Relaxed structures: LiBaAlBi2

In LiBaAlBi2, every Al atom was replaced by Ga or In. Each began in the structure of LiBaAlBi2, and the atoms and the lattice relaxed within its symmetry.

LiBaAlBi2 (I-4m2), relaxed in PBEsol (VASP):
{"group": "I-4m2", "cell": {"a": 4.48, "c": 14.375}, "sites": [["Al", "2b", 0, 0, 0.5], ["Ba", "2c", 0, 0.5, 0.25], ["Bi", "4f", 0, 0.5, 0.6218], ["Li", "2a", 0, 0, 0]]}

LiBaAlBi2 (I-4m2), relaxed in LDA (SIESTA):
{"group": "I-4m2", "cell": {"a": 4.443, "c": 14.287}, "sites": [["Al", "2b", 0, 0, 0.5], ["Ba", "2c", 0, 0.5, 0.25], ["Bi", "4f", 0, 0.5, 0.622], ["Li", "2a", 0, 0, 0]]}

LiBaGaBi2 (I-4m2), relaxed in PBEsol (VASP):
{"group": "I-4m2", "cell": {"a": 4.62, "c": 13.611}, "sites": [["Ba", "2c", 0, 0.5, 0.25], ["Bi", "4f", 0, 0.5, 0.6262], ["Ga", "2b", 0, 0, 0.5], ["Li", "2a", 0, 0, 0]]}

LiBaGaBi2 (I-4m2), relaxed in LDA (SIESTA):
{"group": "I-4m2", "cell": {"a": 4.563, "c": 13.643}, "sites": [["Ba", "2c", 0, 0.5, 0.25], ["Bi", "4f", 0, 0.5, 0.6261], ["Ga", "2b", 0, 0, 0.5], ["Li", "2a", 0, 0, 0]]}

LiBaInBi2 (I-4m2), relaxed in PBEsol (VASP):
{"group": "I-4m2", "cell": {"a": 4.646, "c": 14.34}, "sites": [["Ba", "2c", 0, 0.5, 0.25], ["Bi", "4f", 0, 0.5, 0.631], ["In", "2b", 0, 0, 0.5], ["Li", "2a", 0, 0, 0]]}

LiBaInBi2 (I-4m2), relaxed in LDA (SIESTA):
{"group": "I-4m2", "cell": {"a": 4.591, "c": 14.335}, "sites": [["Ba", "2c", 0, 0.5, 0.25], ["Bi", "4f", 0, 0.5, 0.6309], ["In", "2b", 0, 0, 0.5], ["Li", "2a", 0, 0, 0]]}

LiBaGaBi2 (I-4m2), held on the lattice of LiBaAlBi2, relaxed in r2SCAN (VASP):
{"group": "I-4m2", "cell": {"a": 4.504, "c": 14.725}, "sites": [["Ba", "2c", 0, 0.5, 0.25], ["Bi", "4f", 0, 0.5, 0.62], ["Ga", "2b", 0, 0, 0.5], ["Li", "2a", 0, 0, 0]]}

LiBaGaBi2 (I-4m2), held on the lattice of LiBaAlBi2, relaxed in PBEsol (VASP):
{"group": "I-4m2", "cell": {"a": 4.506, "c": 14.215}, "sites": [["Ba", "2c", 0, 0.5, 0.25], ["Bi", "4f", 0, 0.5, 0.6247], ["Ga", "2b", 0, 0, 0.5], ["Li", "2a", 0, 0, 0]]}

LiBaGaBi2 (I-4m2), held on the lattice of LiBaAlBi2, relaxed in LDA (SIESTA):
{"group": "I-4m2", "cell": {"a": 4.458, "c": 14.195}, "sites": [["Ba", "2c", 0, 0.5, 0.25], ["Bi", "4f", 0, 0.5, 0.6247], ["Ga", "2b", 0, 0, 0.5], ["Li", "2a", 0, 0, 0]]}
